Relaxed structures: Fm-3m GeTe(100) on Fm-3m HfO2(111)

3 cells of GeTe(100) on 5 of HfO2(111), with [001] along [1-21]; the film is strained by +3.8% and −0.1% in the plane and +0.0% along its normal. The learned potential PET-MAD placed the film on the substrate, for up to three pairs of terminations. DFT then relaxed up to 6 Å on each side of the interface, with the rest of the substrate held and the rest of the film rigid, and the same atoms of each slab alone.

The interface (24 Ge, 35 Hf, 70 O and 24 Te atoms), relaxed in r2SCAN+rVV10:
153
Lattice="0 6.1702 0 -8.9059 -3.0851 0 0 0 56" pbc="T T F"
O -8.904 -1.029 6.568
O -5.342 -1.029 6.568
O -7.123 2.056 6.568
O -3.56 2.056 6.568
O -1.779 5.142 6.568
Hf -7.128 -0.006 7.366
Hf -3.565 -0.006 7.366
Hf -5.346 3.079 7.366
Hf -1.784 3.079 7.366
Hf -0.003 6.164 7.366
O -7.124 -2.058 8.099
O -8.905 1.027 8.099
O -5.343 1.027 8.099
O -1.78 1.027 8.099
O -3.561 4.112 8.099
O -7.125 -0.002 9.5
O -3.562 -0.002 9.5
O -5.343 3.083 9.5
O -1.781 3.083 9.5
O 0 6.168 9.5
Hf -7.131 -2.059 10.242
Hf -5.35 1.026 10.242
Hf -1.787 1.026 10.242
Hf -3.569 4.111 10.242
Hf -0.006 4.111 10.242
O -5.344 -1.03 10.97
O -7.125 2.055 10.97
O -3.563 2.055 10.97
O 0 2.055 10.97
O -1.782 5.14 10.97
O -7.125 -2.057 12.438
O -5.343 1.028 12.438
O -1.781 1.028 12.438
O -3.562 4.114 12.438
O 0 4.114 12.438
Hf -5.343 -1.028 13.165
Hf -7.125 2.057 13.165
Hf -3.562 2.057 13.165
Hf 0 2.057 13.165
Hf -1.781 5.142 13.165
O -7.125 0 13.892
O -3.562 0 13.892
O 0 0 13.892
O -5.343 3.085 13.892
O -1.781 3.085 13.892
O -5.343 -1.028 15.346
O -7.125 2.057 15.346
O -3.562 2.057 15.346
O 0 2.057 15.346
O -1.781 5.142 15.346
Hf -7.125 0 16.073
Hf -3.562 0 16.073
Hf 0 0 16.073
Hf -5.343 3.085 16.073
Hf -1.781 3.085 16.073
O -7.125 -2.057 16.801
O -5.343 1.028 16.801
O -1.781 1.028 16.801
O -3.562 4.114 16.801
O 0 4.114 16.801
O -7.125 0 18.255
O -3.562 0 18.255
O 0 0 18.255
O -5.343 3.085 18.255
O -1.781 3.085 18.255
Hf -7.125 -2.057 18.982
Hf -5.343 1.028 18.982
Hf -1.781 1.028 18.982
Hf -3.562 4.114 18.982
Hf 0 4.114 18.982
O -5.343 -1.028 19.709
O -7.125 2.057 19.709
O -3.562 2.057 19.709
O 0 2.057 19.709
O -1.781 5.142 19.709
O -7.129 -2.084 21.149
O -3.557 4.087 21.148
O -8.904 1.026 21.182
O -1.782 1.024 21.179
O -5.344 1.094 21.232
Hf -5.345 -0.98 21.917
Hf -0.015 2.028 21.89
Hf -7.13 2.081 21.919
Hf -3.555 2.08 21.925
Hf -1.77 5.109 21.886
O -7.157 -0.06 22.594
O -3.528 -0.059 22.592
O -8.876 3.076 22.668
O -1.814 3.068 22.668
O -5.34 3.251 22.716
O -7.048 1.968 24.043
O -0.026 2.057 24.027
O -1.752 5.13 24.021
O -3.643 1.96 24.057
O -5.341 -0.691 24.19
Hf -7.274 -0.033 24.72
Hf -3.404 -0.045 24.714
Hf -8.868 3.031 24.837
Hf -5.345 3.222 24.824
Hf -1.813 3.028 24.856
O -7.142 -2.043 25.431
O -3.544 4.121 25.431
O -1.719 0.982 25.497
O -0.055 4.081 25.502
O -5.381 1.595 26.031
Ge -5.344 1.945 27.924
Te -5.275 -0.764 28.244
Te -8.286 2.627 28.21
Te -2.291 2.634 28.196
Ge -8.328 -0.821 28.377
Ge -2.358 -0.812 28.387
Ge -5.341 -0.835 31.095
Te -8.258 -0.506 31.119
Te -2.317 -0.507 31.134
Ge -8.272 2.307 31.119
Ge -2.446 2.324 31.162
Te -5.293 2.552 31.255
Ge -8.275 -0.544 34.173
Te -5.307 -0.544 34.173
Ge -2.338 -0.544 34.173
Te -8.275 2.541 34.173
Ge -5.307 2.541 34.173
Te -2.338 2.541 34.173
Te -8.275 -0.544 37.147
Ge -5.307 -0.544 37.147
Te -2.338 -0.544 37.147
Ge -8.275 2.541 37.147
Te -5.307 2.541 37.147
Ge -2.338 2.541 37.147
Ge -8.275 -0.544 40.12
Te -5.307 -0.544 40.12
Ge -2.338 -0.544 40.12
Te -8.275 2.541 40.12
Ge -5.307 2.541 40.12
Te -2.338 2.541 40.12
Te -8.275 -0.544 43.093
Ge -5.307 -0.544 43.093
Te -2.338 -0.544 43.093
Ge -8.275 2.541 43.093
Te -5.307 2.541 43.093
Ge -2.338 2.541 43.093
Te -5.25 -0.685 46.187
Te -8.219 2.4 46.187
Te -2.282 2.4 46.187
Ge -8.329 -0.434 46.282
Ge -2.391 -0.434 46.282
Ge -5.36 2.651 46.282
Ge -5.385 -0.38 48.949
Ge -8.353 2.705 48.949
Ge -2.416 2.705 48.949
Te -8.218 -0.699 49.099
Te -2.28 -0.699 49.099
Te -5.249 2.386 49.099

The strained slab of Fm-3m GeTe(100) alone (24 Ge and 24 Te atoms), relaxed in r2SCAN+rVV10:
48
Lattice="0 6.1702 0 -8.9059 -3.0851 0 0 0 34.56" pbc="T T F"
Te -5.333 -0.651 6.831
Te -8.302 2.434 6.831
Te -2.365 2.434 6.831
Ge -8.194 -0.325 7.016
Ge -2.257 -0.325 7.016
Ge -5.225 2.76 7.016
Ge -5.243 -0.379 9.653
Ge -8.212 2.706 9.653
Ge -2.275 2.706 9.653
Te -8.3 -0.632 9.768
Te -2.363 -0.632 9.768
Te -5.332 2.453 9.768
Ge -8.251 -0.525 12.823
Te -5.282 -0.525 12.823
Ge -2.313 -0.525 12.823
Te -8.251 2.56 12.823
Ge -5.282 2.56 12.823
Te -2.313 2.56 12.823
Te -8.251 -0.525 15.797
Ge -5.282 -0.525 15.797
Te -2.313 -0.525 15.797
Ge -8.251 2.56 15.797
Te -5.282 2.56 15.797
Ge -2.313 2.56 15.797
Ge -8.251 -0.525 18.77
Te -5.282 -0.525 18.77
Ge -2.313 -0.525 18.77
Te -8.251 2.56 18.77
Ge -5.282 2.56 18.77
Te -2.313 2.56 18.77
Te -8.251 -0.525 21.744
Ge -5.282 -0.525 21.744
Te -2.313 -0.525 21.744
Ge -8.251 2.56 21.744
Te -5.282 2.56 21.744
Ge -2.313 2.56 21.744
Te -5.226 -0.666 24.837
Te -8.194 2.419 24.837
Te -2.257 2.419 24.837
Ge -8.304 -0.415 24.933
Ge -2.367 -0.415 24.933
Ge -5.335 2.67 24.933
Ge -5.36 -0.361 27.6
Ge -8.329 2.724 27.6
Ge -2.391 2.725 27.6
Te -8.193 -0.68 27.749
Te -2.256 -0.68 27.749
Te -5.224 2.405 27.749
